Relaxed structures: bilayer MnCl2

The layers stand free in vacuum.

One layer alone (2 Cl and 1 Mn atoms), relaxed in r2SCAN+rVV10:
3
Lattice="3.6666 0 0 -1.8333 3.1754 0 0 0 22.68" pbc="T T F"
Cl 0 0 12.866
Mn 1.833 1.058 14.258
Cl 0 2.117 15.65
